Relaxed surfaces of Sr2Sm8S9F10 (I-4m2)

Miller indices refer to the conventional cell with roughly a = 3.9 Å, c = 68.6 Å. A slab's termination, or an adsorbate's site, needn't be the most stable one. Unless it was free, the lattice is the bulk crystal's, which may come from another functional.

A (001) slab (10 F, 9 S, 8 Sm and 2 Sr atoms), relaxed in r2SCAN with the first 20 atoms held:
29
Lattice="3.9245 0 0 0 3.9245 0 0 0 46.7615" pbc="T T F"
S 0 1.962 12.455
S 1.962 0 14.48
Sm 0 1.962 15.32
F 0 0 16.869
F 1.962 1.962 16.861
Sm 1.962 0 18.403
S 0 1.962 19.324
F 1.962 0 20.688
Sr 0 0 21.924
F 0 1.962 23.16
S 1.962 0 24.524
Sm 0 1.962 25.445
F 0 0 26.979
F 1.962 1.962 26.987
Sm 1.962 0 28.528
S 0 1.962 29.368
S 1.962 0 31.393
Sm 0 1.962 32.233
F 0 0 33.774
F 1.962 1.962 33.774
S 1.962 0 7.606
Sm 0 1.962 8.534
F 0 0 10.076
F 1.962 1.962 10.076
Sm 1.962 0 11.615
Sm 1.962 0 35.34
S 0 1.962 36.083
S 1.962 0 38.622
Sr 0 1.962 38.902

A (118) slab (40 F, 36 S, 32 Sm and 8 Sr atoms), relaxed in r2SCAN with the first 47 atoms held:
116
Lattice="5.5501 0 0 2.7751 35.9705 0 0 0 26.7772" pbc="T T F"
Sr 5.55 35.114 11.308
Sm 1.388 13.186 11.487
Sm 4.163 31.337 11.541
S 4.163 13.929 11.729
S 6.938 32.213 11.825
Sm 4.163 5.853 12.026
Sm 6.938 24.024 12.086
F 4.163 33.51 12.246
S 1.388 6.652 12.285
F 2.775 11.272 12.325
F 5.55 11.272 12.325
S 4.163 24.823 12.345
F 2.775 29.449 12.388
F 5.55 29.442 12.385
S 1.388 16.701 12.628
Sr 4.163 16.701 12.628
F 2.775 3.952 12.868
F 5.55 3.959 12.87
S 4.163 8.579 12.91
F 2.775 22.13 12.93
F 5.55 22.13 12.93
S 6.938 26.749 12.97
F 6.938 35.862 13.009
Sm 1.388 9.377 13.169
Sm 4.163 27.548 13.229
S 1.388 1.189 13.43
S 4.163 19.472 13.527
Sm 4.163 2.065 13.714
Sm 6.938 20.215 13.768
Sr 2.775 34.258 13.948
Sm 4.163 12.33 14.127
Sm 6.938 30.48 14.181
S 1.388 13.073 14.368
S 4.163 31.356 14.465
Sm 1.388 4.997 14.666
Sm 4.163 23.168 14.726
S 4.163 5.796 14.925
F 6.938 32.654 14.886
F 2.775 10.415 14.965
F 5.55 10.415 14.965
S 6.938 23.966 14.985
F 2.775 28.586 15.025
F 5.55 28.593 15.027
Sr 1.388 15.844 15.267
S 4.163 15.844 15.267
F 2.775 3.103 15.51
F 5.55 3.096 15.507
F 4.303 2.048 7.46
S 1.383 4.048 7.979
Sr 5.449 0.305 8.504
Sm 4.144 3.972 8.595
S 1.387 14.583 9.021
Sm 4.162 14.218 9.135
S 4.142 33.044 9.084
S 4.156 7.021 9.164
Sm 6.954 32.165 9.215
F 6.871 34.509 9.266
S 4.163 16.923 9.448
S 6.937 25.659 9.547
Sm 1.381 6.636 9.569
Sm 4.163 24.957 9.736
F 2.894 12.09 9.803
F 5.429 12.09 9.802
Sr 1.388 17.426 9.844
F 2.653 30.31 9.811
F 5.669 30.329 9.817
F 1.494 0.84 10.078
S 1.385 9.328 10.235
S 4.162 27.609 10.348
F 2.893 23.018 10.369
F 5.432 23.017 10.369
F 2.791 4.71 10.461
F 5.532 4.72 10.456
Sm 4.162 10.331 10.565
Sm 6.936 28.346 10.643
S 4.212 1.987 10.652
S 6.938 20.205 10.923
Sm 1.389 2.907 11.165
Sm 4.163 21.208 11.254
S 1.387 7.71 15.425
F 2.748 21.329 15.521
F 5.575 21.329 15.522
S 4.157 25.873 15.49
S 4.141 0.264 15.909
Sm 4.161 8.522 15.896
S 6.937 18.612 16.01
Sm 6.927 26.831 15.981
F 4.091 34.898 16.186
Sm 1.373 1.28 16.479
Sm 4.161 19.643 16.561
Sm 1.387 11.318 16.651
Sm 4.136 29.655 16.821
Sr 5.654 33.176 16.783
S 4.162 12.344 16.947
S 6.912 30.458 16.955
Sm 4.154 3.958 17.324
Sm 6.936 22.376 17.336
S 1.382 4.96 17.475
F 2.644 9.529 17.501
F 5.678 9.528 17.501
S 4.159 23.113 17.55
F 2.891 27.692 17.607
F 5.401 27.687 17.604
F 4.215 31.608 17.847
F 2.769 2.267 17.981
F 5.536 2.276 17.986
Sr 4.162 15.144 18.037
Sm 1.386 7.524 18.111
F 2.621 20.506 18.099
F 5.701 20.507 18.1
Sm 4.154 25.756 18.153
S 4.159 6.896 18.311
S 1.387 15.632 18.394
S 6.931 25.078 18.399
Sm 6.937 18.338 18.641
S 4.162 18.007 18.852

A (116) slab (40 F, 36 S, 32 Sm and 8 Sr atoms), relaxed in r2SCAN with the first 44 atoms held:
116
Lattice="5.5501 0 0 0 35.2132 0 0 0 26.2473" pbc="T T F"
Sm 4.163 1.125 11.108
S 4.163 25.028 11.212
Sm 1.388 25.844 11.41
F 0 20.419 11.518
F 2.775 20.419 11.518
Sr 1.388 14.982 11.623
S 4.163 14.982 11.623
Sr 0 32.589 11.623
F 0 9.546 11.729
F 2.775 9.546 11.729
Sm 1.388 4.12 11.836
S 4.163 4.936 12.035
Sm 4.163 28.84 12.139
S 1.388 17.813 12.312
S 1.388 29.734 12.357
S 1.388 6.904 12.514
Sm 4.163 18.573 12.497
Sm 4.163 7.72 12.712
F 4.163 31.06 12.679
F 0 2.287 12.818
F 2.775 2.295 12.82
F 0 27.014 13.123
F 2.775 27.021 13.125
Sm 1.388 21.588 13.231
F 1.388 33.462 13.264
Sm 1.388 10.736 13.446
S 4.163 22.404 13.429
S 4.163 11.495 13.631
S 4.163 34.787 13.586
Sm 1.388 0.469 13.804
S 1.388 24.372 13.908
Sm 4.163 25.188 14.107
F 0 19.763 14.214
F 2.775 19.763 14.214
S 1.388 14.326 14.32
Sr 4.163 14.326 14.32
Sr 2.775 31.933 14.32
F 0 8.89 14.425
F 2.775 8.89 14.425
Sm 4.163 3.464 14.533
S 1.388 4.28 14.731
Sm 1.388 28.184 14.835
S 4.163 17.157 15.008
S 4.163 29.078 15.053
F 1.608 35.18 7.565
S 4.188 2.09 7.896
S 4.264 23.66 7.906
F 5.508 28.245 8.053
S 4.163 12.574 8.179
Sm 1.454 23 8.191
Sm 1.388 12.271 8.429
Sm 1.393 1.961 8.522
S 1.388 14.989 8.461
S 1.541 25.726 8.51
Sr 2.667 33.424 8.749
Sr 4.164 15.479 8.818
Sm 4.324 26.375 8.817
F 0.18 21.107 8.934
F 2.69 21.126 8.928
S 1.392 5.197 8.969
F 0.147 10.141 9.152
F 2.629 10.14 9.152
Sm 4.167 4.743 9.336
F 1.127 31.809 9.477
Sm 1.206 29.488 9.569
S 3.938 30.463 9.641
S 4.167 18.361 9.656
S 4.165 7.479 9.795
Sm 1.403 19.3 9.939
Sm 1.388 8.373 10.041
F 4.275 34.2 10.221
F 0.037 2.878 10.328
F 2.753 2.887 10.316
F 2.776 27.698 10.379
Sm 4.194 22.167 10.505
F 5.539 27.656 10.543
Sm 4.163 11.194 10.636
S 1.442 0.162 10.711
S 1.405 23.114 10.827
S 1.388 12.188 11.07
S 4.162 6.23 15.077
F 1.319 30.438 15.342
F 0 1.633 15.403
F 2.769 1.619 15.404
Sm 1.386 7.086 15.505
Sm 1.402 18.224 15.458
F 5.514 26.322 15.746
F 2.768 26.374 15.677
Sm 4.195 20.969 15.932
Sm 4.162 9.939 16.033
S 1.454 21.783 16.067
S 1.356 34.048 16.127
S 1.388 10.957 16.269
F 4.074 32.731 16.47
S 4.287 23.727 16.634
Sm 4.145 35.094 16.562
Sm 1.521 24.525 16.684
F 2.946 19.195 16.905
F 5.43 19.213 16.901
F 2.906 8.19 17.019
F 5.417 8.191 17.019
Sr 1.389 13.829 17.139
Sm 1.376 2.633 17.206
Sr 0.049 31.056 17.219
S 4.155 3.629 17.311
S 4.165 14.318 17.496
Sm 3.919 27.59 17.463
Sm 4.169 17.028 17.623
S 1.166 28.308 17.612
Sm 4.16 6.242 17.768
S 1.393 16.736 17.845
F 2.761 1.01 17.974
F 5.539 1.002 17.969
S 1.383 5.62 18.014
F 2.726 25.76 18.238
F 4.023 29.627 18.314

A (116) slab (40 F, 36 S, 32 Sm and 8 Sr atoms), relaxed in r2SCAN with the first 44 atoms held:
116
Lattice="5.5501 0 0 0 35.2132 0 0 0 25.943" pbc="T T F"
S 1.388 12.151 10.934
Sm 4.163 1.125 11.108
S 4.163 25.028 11.212
Sm 1.388 25.844 11.41
F 0 20.419 11.518
F 2.775 20.419 11.518
Sr 1.388 14.982 11.623
S 4.163 14.982 11.623
Sr 0 32.589 11.623
F 0 9.546 11.729
F 2.775 9.546 11.729
Sm 1.388 4.12 11.836
S 4.163 4.936 12.035
Sm 4.163 28.84 12.139
S 1.388 17.813 12.312
S 1.388 29.734 12.357
S 1.388 6.904 12.514
Sm 4.163 18.573 12.497
Sm 4.163 7.72 12.712
F 4.163 31.06 12.679
F 0 2.287 12.818
F 2.775 2.295 12.82
F 0 27.014 13.123
F 2.775 27.021 13.125
Sm 1.388 21.588 13.231
F 1.388 33.462 13.264
Sm 1.388 10.736 13.446
S 4.163 22.404 13.429
S 4.163 11.495 13.631
S 4.163 34.787 13.586
Sm 1.388 0.469 13.804
S 1.388 24.372 13.908
Sm 4.163 25.188 14.107
F 0 19.763 14.214
F 2.775 19.763 14.214
S 1.388 14.326 14.32
Sr 4.163 14.326 14.32
Sr 2.775 31.933 14.32
F 0 8.89 14.425
F 2.775 8.89 14.425
Sm 4.163 3.464 14.533
S 1.388 4.28 14.731
Sm 1.388 28.184 14.835
S 4.163 17.157 15.008
F 1.671 35.098 7.633
S 4.208 2.082 7.907
S 4.15 23.689 7.92
F 2.751 28.296 7.975
F 5.495 28.301 7.971
S 4.163 12.556 8.115
Sm 1.38 23.055 8.183
Sm 1.388 12.286 8.327
S 1.387 14.985 8.428
Sm 1.413 1.873 8.535
S 1.367 25.682 8.626
Sm 4.136 26.634 8.73
Sr 4.162 15.478 8.808
Sr 2.791 33.266 8.75
F 0.126 21.12 8.929
F 2.639 21.118 8.929
S 1.398 5.263 9.028
F 0.142 10.082 9.09
F 2.637 10.081 9.09
Sm 4.176 4.735 9.335
Sm 1.354 29.383 9.379
F 1.191 31.763 9.417
S 4.162 18.349 9.672
S 4.168 7.472 9.82
S 4.042 30.55 9.781
Sm 1.386 19.359 9.92
Sm 1.39 8.345 10.016
F 4.288 34.23 10.241
F 0.049 2.881 10.325
F 2.751 2.889 10.307
Sm 4.163 11.133 10.544
Sm 4.159 22.218 10.454
F 2.775 27.683 10.529
F 5.523 27.709 10.527
S 1.452 0.153 10.756
S 1.386 23.085 10.862
S 4.161 6.223 15.081
S 4.227 29.156 15.187
F 0 1.626 15.414
F 2.748 1.6 15.416
Sm 1.388 18.175 15.399
Sm 1.384 7.091 15.489
F 2.824 26.428 15.618
F 5.526 26.419 15.636
F 1.513 30.292 15.702
Sm 4.165 20.963 15.927
Sm 4.161 9.949 16.023
S 1.393 21.837 16.123
S 1.267 33.972 16.162
S 1.387 10.959 16.271
F 3.966 32.758 16.526
Sm 1.401 24.574 16.608
Sm 4.129 35.139 16.564
F 2.917 19.226 16.853
F 5.412 19.228 16.853
S 4.173 24.046 16.915
F 2.901 8.188 17.014
F 5.414 8.191 17.014
Sr 1.387 13.83 17.135
Sm 1.361 2.675 17.213
Sr 0.016 31.256 17.193
S 4.142 3.626 17.317
Sm 4.188 27.435 17.408
S 4.162 14.324 17.515
Sm 4.163 17.023 17.616
Sm 4.155 6.253 17.76
S 1.388 16.753 17.828
F 2.72 1.008 17.972
F 5.527 1.013 17.968
S 1.375 5.62 18.023
S 1.433 27.226 18.036
F 4.446 29.424 18.31

A (118) slab (40 F, 36 S, 32 Sm and 8 Sr atoms), relaxed in r2SCAN with the first 49 atoms held:
116
Lattice="5.5501 0 0 2.7751 35.9705 0 0 0 25.8389" pbc="T T F"
Sm 4.163 5.853 11.088
Sm 6.938 24.024 11.148
S 1.388 6.652 11.347
F 4.163 33.51 11.308
F 2.775 11.272 11.387
F 5.55 11.272 11.387
S 4.163 24.823 11.407
F 2.775 29.449 11.449
F 5.55 29.442 11.447
S 1.388 16.701 11.689
Sr 4.163 16.701 11.689
F 2.775 3.952 11.93
F 5.55 3.959 11.932
S 4.163 8.579 11.972
F 2.775 22.13 11.992
F 5.55 22.13 11.992
S 6.938 26.749 12.032
F 6.938 35.862 12.071
Sm 1.388 9.377 12.231
Sm 4.163 27.548 12.291
S 1.388 1.189 12.492
S 4.163 19.472 12.588
Sm 4.163 2.065 12.776
Sm 6.938 20.215 12.83
Sr 2.775 34.258 13.009
Sm 4.163 12.33 13.189
Sm 6.938 30.48 13.242
S 1.388 13.073 13.43
S 4.163 31.356 13.527
Sm 1.388 4.997 13.727
Sm 4.163 23.168 13.787
F 6.938 32.654 13.948
S 4.163 5.796 13.987
F 2.775 10.415 14.026
F 5.55 10.415 14.026
S 6.938 23.966 14.047
F 2.775 28.586 14.087
F 5.55 28.593 14.089
Sr 1.388 15.844 14.329
S 4.163 15.844 14.329
F 2.775 3.103 14.572
F 5.55 3.096 14.569
S 1.388 7.722 14.612
F 2.775 21.273 14.632
F 5.55 21.273 14.632
S 4.163 25.893 14.672
F 4.163 35.006 14.711
Sm 4.163 8.521 14.871
Sm 6.938 26.692 14.931
Sr 5.468 0 7.882
S 1.388 14.563 8.06
S 3.914 33.16 8.086
Sm 4.163 14.245 8.296
Sm 6.83 32.192 8.335
F 6.564 34.519 8.293
S 4.165 7.463 8.538
S 4.163 16.941 8.528
S 6.929 25.667 8.604
Sm 1.392 6.797 8.742
F 2.917 12.063 8.839
F 5.409 12.063 8.839
Sm 4.158 24.95 8.8
F 1.635 1.065 8.896
Sr 1.388 17.42 8.936
F 2.548 30.334 8.913
F 5.552 30.386 8.922
F 2.68 4.815 9.37
F 5.676 4.825 9.367
S 1.388 9.417 9.381
F 2.891 23.026 9.434
F 5.428 23.024 9.434
S 4.149 27.617 9.403
Sm 4.163 10.238 9.609
Sm 6.915 28.337 9.711
S 4.307 1.927 9.782
S 6.938 20.216 9.975
Sm 1.4 3.009 10.215
Sm 4.162 21.187 10.321
Sm 1.388 12.999 10.407
Sr 5.456 35.257 10.407
Sm 4.113 31.289 10.669
S 4.163 13.95 10.924
S 6.881 32.424 10.907
S 4.194 0.298 15.027
S 6.937 18.6 15.085
Sm 1.443 1.211 15.538
Sm 1.388 11.354 15.714
Sm 4.162 19.599 15.652
Sm 4.134 29.572 15.899
S 4.162 12.335 16.021
S 6.89 30.431 15.964
Sr 5.486 33.148 16.03
Sm 4.192 4.133 16.337
Sm 6.937 22.335 16.431
S 1.405 4.974 16.555
F 2.657 9.531 16.569
F 5.676 9.534 16.57
S 4.162 23.106 16.603
F 2.869 27.621 16.67
F 5.425 27.618 16.674
F 4.178 31.419 17.018
F 2.989 2.316 17.115
F 5.478 2.304 17.11
Sr 4.162 15.131 17.096
Sm 1.393 7.589 17.234
F 2.624 20.471 17.201
F 5.701 20.471 17.202
Sm 4.159 25.756 17.302
S 4.173 6.902 17.385
S 1.387 15.599 17.453
S 6.935 25.009 17.472
F 7.026 34.14 17.522
Sm 4.267 0.31 17.725
Sm 6.937 18.311 17.722
S 4.162 17.972 17.948
S 4.292 35.697 17.852

A (114) slab (40 F, 36 S, 32 Sm and 8 Sr atoms), relaxed in r2SCAN with the first 42 atoms held:
116
Lattice="5.5501 0 0 2.7751 34.6621 0 0 0 26.219" pbc="T T F"
Sm 4.163 2.809 11.033
F 2.775 28.784 11.029
F 5.55 28.776 11.028
Sm 4.163 20.312 11.061
Sm 1.388 5.852 11.527
Sm 6.938 23.376 11.558
S 4.163 6.681 11.661
S 4.163 24.204 11.692
Sr 2.775 33.773 11.839
S 1.388 8.68 11.985
S 6.938 26.204 12.017
Sm 4.163 9.509 12.12
Sm 4.163 27.033 12.151
F 2.775 4.109 12.649
F 5.55 4.101 12.648
Sm 1.388 12.573 12.617
Sm 6.938 30.076 12.645
S 4.163 13.344 12.742
F 2.775 21.632 12.681
F 5.55 21.632 12.681
S 4.163 30.985 12.792
F 6.938 32.331 13.011
S 1.388 16.22 13.208
Sr 4.163 16.22 13.208
F 1.388 0.109 13.406
S 4.163 1.456 13.625
F 2.775 10.808 13.736
F 5.55 10.808 13.736
S 4.163 19.096 13.675
Sm 1.388 2.365 13.772
Sm 6.938 19.868 13.8
F 2.775 28.332 13.767
F 5.55 28.339 13.769
Sm 4.163 5.408 14.266
Sm 4.163 22.931 14.297
S 1.388 6.237 14.4
S 6.938 23.76 14.432
Sr 5.55 33.329 14.578
S 4.163 8.236 14.725
S 4.163 25.759 14.756
Sm 1.388 9.065 14.859
Sm 6.938 26.588 14.89
Sr 4.161 18.3 7.331
S 6.936 18.559 7.33
F 1.63 1.3 7.667
S 4.161 21.174 7.674
S 4.196 3.42 7.825
Sm 1.402 3.362 8.424
F 2.751 11.537 8.451
F 5.578 11.538 8.451
Sm 6.936 21.038 8.451
F 2.724 29.233 8.472
F 5.537 29.229 8.474
S 1.395 6.665 8.583
S 6.933 24.231 8.605
Sr 5.56 34.265 8.908
Sm 4.171 6.242 8.98
Sm 4.16 23.858 8.998
S 4.167 8.97 9.259
Sm 1.389 9.948 9.347
S 4.15 26.582 9.297
Sm 6.916 27.653 9.357
F 3.986 32.778 9.688
Sm 4.164 12.617 9.81
Sm 4.135 30.407 9.815
F 2.752 4.496 10.12
F 5.592 4.49 10.134
S 4.162 17.56 10.118
F 2.807 22.091 10.118
F 5.516 22.09 10.119
S 1.388 13.835 10.158
S 6.835 31.576 10.165
Sr 1.387 16.778 10.251
F 4.279 0.625 10.36
S 1.448 1.808 10.774
S 6.938 19.599 10.901
F 2.76 11.166 11.049
F 5.567 11.167 11.05
F 2.754 3.624 15.313
F 5.549 3.647 15.308
Sm 4.171 29.629 15.318
Sm 4.162 12.319 15.381
F 2.769 21.28 15.37
F 5.557 21.28 15.369
S 7.001 30.631 15.617
S 1.387 12.846 15.769
S 4.162 15.004 16.032
Sr 1.387 15.774 16.05
F 4.282 31.808 16.035
S 1.294 0.857 16.245
F 2.805 10.319 16.275
F 5.516 10.32 16.274
S 6.938 18.645 16.284
F 2.76 27.954 16.275
F 5.587 27.961 16.264
Sm 4.133 1.974 16.551
Sm 4.164 19.812 16.617
F 6.774 34.289 16.706
Sm 1.364 4.711 17.012
S 4.148 5.847 17.118
Sm 6.939 22.478 17.07
S 4.166 23.486 17.157
Sm 4.16 8.598 17.41
Sm 4.168 26.215 17.439
Sr 2.779 32.776 17.506
S 6.943 25.821 17.842
F 2.736 3.173 17.895
F 5.524 3.177 17.891
S 1.383 8.286 17.886
Sm 1.385 11.127 17.971
F 2.758 20.913 17.972
F 5.57 20.913 17.972
Sm 6.947 29.054 17.978
S 4.19 29.012 18.594
F 7.155 31.121 18.743
S 4.16 11.226 18.75

A (101) slab (30 F, 27 S, 24 Sm and 6 Sr atoms), relaxed in r2SCAN with the first 31 atoms held:
87
Lattice="3.9245 0 0 -1.9623 34.2711 0 0 0 26.9946" pbc="T T F"
F 1.962 32.7 11.428
S 0 2.259 11.648
F 1.962 4.717 11.789
Sm 0 6.256 11.877
S 0 9.117 12.041
F 1.962 11.494 12.178
Sm 0 13.053 12.267
S 0 16.742 12.479
Sm 0 20.431 12.69
F 1.962 21.991 12.78
S 0 24.368 12.916
Sm 0 27.229 13.08
F 1.962 28.775 13.169
S 0 31.226 13.309
F 1.962 0.785 13.529
Sr 1.962 33.822 13.458
Sm 1.962 3.066 13.66
F 0 4.597 13.748
S 1.962 6.982 13.884
Sm 1.962 9.842 14.048
F 0 11.381 14.137
S 1.962 13.721 14.271
Sr 1.962 16.63 14.438
S 1.962 19.539 14.605
F 0 21.879 14.739
Sm 1.962 23.418 14.827
S 1.962 26.278 14.991
F 0 28.655 15.127
Sm 1.962 30.194 15.216
F 1.962 32.475 15.346
S 0 2.034 15.566
F 1.962 6.378 7.096
F 1.962 19.684 7.274
F 1.962 13.415 7.427
S 0 2.266 7.932
Sm 0 6.788 8.14
S 0 9.555 8.176
S 0 16.638 8.278
F 1.962 27.554 8.26
Sm 0 19.339 8.356
Sm 0 13.812 8.473
S 0 24.34 9.019
Sm 0 27.01 9.246
Sr 1.962 33.647 9.191
S 0 31.17 9.368
Sm 1.962 2.832 9.642
F 0 5.054 9.695
F 1.962 0.516 9.832
S 1.962 7.292 10.102
Sm 1.962 10.037 10.07
F 0 11.85 10.131
S 1.962 19.709 10.376
S 1.962 14.031 10.457
Sr 1.962 16.835 10.522
Sm 1.962 23.621 10.897
F 0 22.021 11.028
F 0 28.726 11.146
S 1.962 26.439 11.18
Sm 1.962 30.46 11.211
F 1.962 4.408 15.706
Sm 0 6.066 15.716
S 0 8.85 15.905
Sm 0 12.829 16.247
F 1.962 11.105 16.294
S 0 17.132 16.547
Sm 0 20.073 16.715
F 1.962 21.947 16.799
S 0 24.184 16.776
Sm 0 26.921 16.94
F 1.962 28.649 17.095
S 0 31.007 17.312
Sm 1.962 2.816 17.443
Sr 1.962 33.325 17.618
S 1.962 6.385 17.784
Sm 1.962 9.063 17.871
S 1.962 13.734 17.901
F 1.962 0.598 17.996
Sr 1.962 16.705 18.424
F 0 3.057 18.55
S 1.962 19.598 18.581
Sm 1.962 23.594 18.672
F 0 9.572 18.914
S 1.962 26.359 18.908
Sm 1.962 29.826 19.12
F 1.962 31.948 19.614
F 0 23.12 19.704
F 0 29.381 20.11

A (112) slab (40 F, 36 S, 32 Sm and 8 Sr atoms), relaxed in r2SCAN with the first 42 atoms held:
116
Lattice="5.5501 0 0 0 34.3273 0 0 0 26.5245" pbc="T T F"
S 4.163 31.399 11.26
F 1.388 32.758 11.37
F 4.163 0.896 11.57
S 1.388 2.255 11.68
Sm 4.163 3.173 11.755
F 0 22.067 11.895
F 2.775 22.067 11.895
Sm 1.388 6.246 12.004
S 4.163 7.083 12.072
S 1.388 9.102 12.236
Sm 4.163 9.938 12.304
F 0 28.84 12.445
F 2.775 28.833 12.444
Sm 1.388 13.032 12.555
S 4.163 13.811 12.618
S 1.388 16.715 12.853
Sr 4.163 16.715 12.853
Sr 0 33.879 12.853
S 4.163 19.619 13.089
Sm 1.388 20.398 13.152
F 0 4.59 13.262
F 2.775 4.597 13.263
Sm 4.163 23.491 13.403
S 1.388 24.328 13.471
S 4.163 26.347 13.635
Sm 1.388 27.184 13.702
F 0 11.363 13.811
F 2.775 11.363 13.811
Sm 4.163 30.257 13.952
S 1.388 31.175 14.026
F 4.163 32.534 14.136
F 1.388 0.671 14.336
S 4.163 2.031 14.446
Sm 1.388 2.949 14.521
F 0 21.843 14.661
F 2.775 21.843 14.661
Sm 4.163 6.022 14.77
S 1.388 6.859 14.838
S 4.163 8.877 15.002
Sm 1.388 9.714 15.07
F 0 28.608 15.21
F 2.775 28.616 15.211
S 1.376 24.75 7.828
S 1.339 30.382 7.805
F 5.494 5.056 7.991
S 4.146 27.074 8.03
Sm 4.155 24.14 8.185
F 3.872 32.594 8.348
Sm 1.369 27.562 8.444
F 1.211 1.269 8.536
F 0.088 11.696 8.463
F 2.781 11.689 8.453
Sm 4.143 30.476 8.564
S 3.923 2.675 9.023
Sm 1.144 3.405 9.06
F 2.92 22.339 9.089
F 5.395 22.337 9.092
Sm 4.288 6.499 9.349
S 1.518 7.276 9.283
Sm 1.438 10.14 9.512
S 4.242 9.268 9.57
Sr 2.841 0.018 9.701
Sm 4.203 12.809 9.712
S 4.164 17.812 9.781
Sr 1.389 17.047 9.943
F 2.788 28.991 9.927
F 5.524 28.972 9.941
S 1.398 14.128 10.037
Sm 4.162 20.476 10.356
S 1.387 19.921 10.491
Sm 1.384 23.426 10.517
F 5.535 4.836 10.643
F 2.728 4.871 10.588
S 4.159 24.576 10.767
S 1.383 26.436 10.926
Sm 4.157 27.358 11.033
F 2.777 11.533 11.131
F 0.036 11.545 11.151
Sm 1.388 30.488 11.27
Sm 4.167 12.84 15.202
S 1.392 13.501 15.4
Sr 1.393 16.288 15.722
Sr 2.673 33.502 15.689
S 4.168 15.638 15.816
S 1.39 19.207 15.775
F 2.745 4.379 15.914
Sm 4.165 20.5 15.946
F 5.542 4.355 16.131
Sm 1.391 23.447 16.078
S 4.169 24.083 16.265
S 1.4 26.127 16.38
F 0.025 11.099 16.469
F 2.793 11.114 16.459
Sm 4.18 27.031 16.523
Sm 1.408 29.793 16.784
S 4.313 31.147 16.75
Sm 3.949 2.729 17.135
S 1.059 1.659 17.266
Sm 1.538 5.987 17.437
F 0.142 21.56 17.42
F 2.638 21.561 17.42
F 3.753 0.456 17.597
Sm 4.197 9.517 17.631
F 1.628 32.068 17.564
S 4.297 6.668 17.652
F 2.853 28.427 17.815
F 5.541 28.413 17.817
Sm 1.41 12.58 17.945
S 1.454 8.873 18.013
Sr 5.428 33.347 18.238
Sm 1.39 19.867 18.254
F 2.631 4.179 18.427
S 4.166 18.958 18.472
S 4.187 12.465 18.688
S 1.405 15.19 18.723
Sr 4.18 15.678 18.661

A (112) slab (40 F, 36 S, 32 Sm and 8 Sr atoms), relaxed in r2SCAN with the first 44 atoms held:
116
Lattice="5.5501 0 0 0 34.3273 0 0 0 26.3835" pbc="T T F"
S 1.388 31.175 11.119
F 4.163 32.534 11.229
F 1.388 0.671 11.429
S 4.163 2.031 11.54
Sm 1.388 2.949 11.614
F 0 21.843 11.754
F 2.775 21.843 11.754
Sm 4.163 6.022 11.863
S 1.388 6.859 11.931
S 4.163 8.877 12.095
Sm 1.388 9.714 12.163
F 0 28.608 12.303
F 2.775 28.616 12.304
Sm 4.163 12.808 12.414
S 1.388 13.587 12.477
Sr 1.388 16.491 12.712
S 4.163 16.491 12.712
Sr 2.775 33.654 12.712
S 1.388 19.395 12.948
Sm 4.163 20.174 13.011
F 0 4.373 13.122
F 2.775 4.365 13.121
Sm 1.388 23.267 13.262
S 4.163 24.104 13.33
S 1.388 26.123 13.494
Sm 4.163 26.96 13.561
F 0 11.138 13.67
F 2.775 11.138 13.67
Sm 1.388 30.033 13.811
S 4.163 30.95 13.885
F 1.388 32.31 13.995
F 4.163 0.447 14.195
S 1.388 1.806 14.306
Sm 4.163 2.724 14.38
F 0 21.619 14.52
F 2.775 21.619 14.52
Sm 1.388 5.797 14.629
S 4.163 6.634 14.697
S 1.388 8.653 14.861
Sm 4.163 9.49 14.929
F 0 28.391 15.07
F 2.775 28.384 15.069
Sm 1.388 12.583 15.18
S 4.163 13.362 15.243
S 4.154 24.54 7.682
S 4.128 30.214 7.717
S 1.376 26.877 7.868
Sm 1.382 23.918 8.042
F 1.133 32.389 8.232
Sm 4.151 27.336 8.308
F 2.792 11.462 8.361
F 5.53 11.462 8.361
Sm 1.38 30.24 8.445
F 4.275 1.153 8.482
S 1.377 3.099 8.525
S 4.157 6.576 8.821
F 0.145 22.123 8.941
F 2.621 22.121 8.944
Sm 4.142 3.272 9.031
Sm 1.381 6.219 9.296
S 1.385 8.945 9.36
Sm 4.161 9.961 9.363
Sm 1.387 12.677 9.62
S 1.387 17.577 9.618
Sr 0.028 33.931 9.693
Sr 4.162 16.839 9.822
F 2.748 28.744 9.806
F 0.02 28.76 9.795
S 4.162 13.895 9.873
Sm 1.387 20.243 10.222
S 4.162 19.708 10.335
Sm 4.16 23.195 10.38
F 2.789 4.599 10.573
F 5.52 4.592 10.57
S 1.385 24.351 10.618
S 4.16 26.211 10.778
Sm 1.384 27.119 10.904
F 2.784 11.285 10.966
F 5.54 11.285 10.966
Sm 4.165 30.233 11.16
Sr 4.162 16.114 15.614
S 4.164 19.022 15.646
Sr 0.005 33.431 15.617
S 1.387 15.442 15.658
F 2.777 4.15 15.815
F 5.512 4.121 15.819
Sm 1.389 20.311 15.836
Sm 4.167 23.229 15.944
S 1.396 23.857 16.106
S 4.18 25.904 16.235
F 2.775 10.91 16.29
F 5.547 10.907 16.292
Sm 1.413 26.844 16.398
Sm 4.193 29.623 16.643
S 1.586 30.951 16.598
S 3.963 1.362 17
Sm 1.352 2.656 17.181
F 2.92 21.365 17.301
F 5.409 21.366 17.299
Sm 4.131 5.48 17.419
S 1.364 6.494 17.414
F 4.459 31.854 17.409
Sm 1.382 9.237 17.495
F 1.091 0.335 17.615
F 0.084 28.222 17.669
F 2.787 28.203 17.667
Sm 4.16 12.357 17.782
S 4.153 8.77 17.899
Sm 4.164 19.664 18.132
Sr 2.776 33.215 18.116
S 1.389 18.769 18.338
F 2.756 3.941 18.398
F 5.466 3.921 18.402
S 1.385 12.368 18.429
Sr 1.386 15.466 18.512
S 4.16 14.994 18.576
